Relaxed structures: Rh(001) on WO3(−101) (monoclinic tungsten trioxide structure)

The metal film is strained to fit the substrate, and the learned potential PET-MAD placed it. DFT then relaxed the substrate's upper half and the film's two nearest planes, with the rest of the film rigid.

The substrate's slab alone (48 O and 16 W atoms), relaxed in r2SCAN+rVV10:
64
Lattice="0 7.4324 0 -7.6194 0 0 0 0 34.7508" pbc="T T F"
O -3.549 0.102 5.5
O -3.116 3.643 5.501
W -3.421 0.087 7.182
W -3.199 3.783 7.18
O -3.081 5.615 7.352
O -3.531 1.896 7.521
O -1.636 0.184 7.977
O -1.534 3.516 8.002
O -4.948 3.947 8.006
O -5.064 7.19 8.013
O -5.478 1.789 9.605
O -7.039 3.962 9.605
O -7.199 7.053 9.626
O -1.716 5.498 9.701
W -5.035 3.512 9.832
W -1.616 7.284 9.821
W -1.115 3.585 9.886
W -5.47 7.227 9.907
O -3.351 0.192 10.033
O -1.067 1.796 10.076
O -3.28 3.38 10.058
O -4.997 5.517 10.191
O -5.512 0.277 11.705
O -5.533 3.433 11.713
O -1.157 3.978 11.703
O -1.172 7.16 11.707
O -3.254 0.377 13.228
O -3.35 3.509 13.229
O -5.001 5.64 13.18
O -1.046 1.931 13.272
W -1.131 0.159 13.502
W -5.446 3.93 13.497
W -4.968 0.213 13.574
W -1.663 3.876 13.569
O -7.166 4.099 13.807
O -1.753 5.649 13.765
O -7.056 7.221 13.807
O -5.424 1.924 13.858
O -1.62 0.246 15.372
O -1.612 3.457 15.368
O -4.917 3.981 15.368
O -4.887 7.159 15.361
O -5.429 1.796 16.89
O -1.736 5.507 17.011
O -7.13 7.08 17.025
O -7.063 3.913 17.05
W -4.946 3.501 17.169
W -5.374 7.218 17.242
W -1.675 7.294 17.193
W -1.178 3.562 17.253
O -1.07 1.778 17.365
O -3.216 3.321 17.441
O -3.371 0.252 17.462
O -4.922 5.501 17.462
O -5.455 0.223 19.069
O -5.348 3.477 19.06
O -1.163 3.893 19.1
O -1.256 7.236 19.073
O -6.886 5.61 19.554
O -7.324 1.896 19.709
W -7.205 0.066 19.891
W -6.997 3.8 19.889
O -6.876 3.81 21.57
O -7.282 7.368 21.571

The strained film alone (32 Rh atoms), relaxed in r2SCAN+rVV10:
32
Lattice="0 7.4324 0 -7.6194 0 0 0 0 34.7508" pbc="T T F"
Rh -4.122 0.841 23.618
Rh -0.312 0.841 23.618
Rh -6.027 2.699 23.618
Rh -2.217 2.699 23.618
Rh -4.122 4.558 23.618
Rh -0.312 4.558 23.618
Rh -6.027 6.416 23.618
Rh -2.217 6.416 23.618
Rh -6.03 0.841 25.464
Rh -2.22 0.841 25.464
Rh -4.125 2.699 25.464
Rh -0.315 2.699 25.464
Rh -6.03 4.557 25.464
Rh -2.22 4.557 25.464
Rh -4.125 6.415 25.464
Rh -0.315 6.415 25.464
Rh -4.126 0.841 27.373
Rh -0.316 0.841 27.373
Rh -6.03 2.699 27.373
Rh -2.221 2.699 27.373
Rh -4.126 4.557 27.373
Rh -0.316 4.557 27.373
Rh -6.03 6.415 27.373
Rh -2.221 6.415 27.373
Rh -6.03 0.841 29.267
Rh -2.221 0.841 29.267
Rh -4.126 2.699 29.267
Rh -0.316 2.699 29.267
Rh -6.03 4.557 29.267
Rh -2.221 4.557 29.267
Rh -4.126 6.415 29.267
Rh -0.316 6.415 29.267
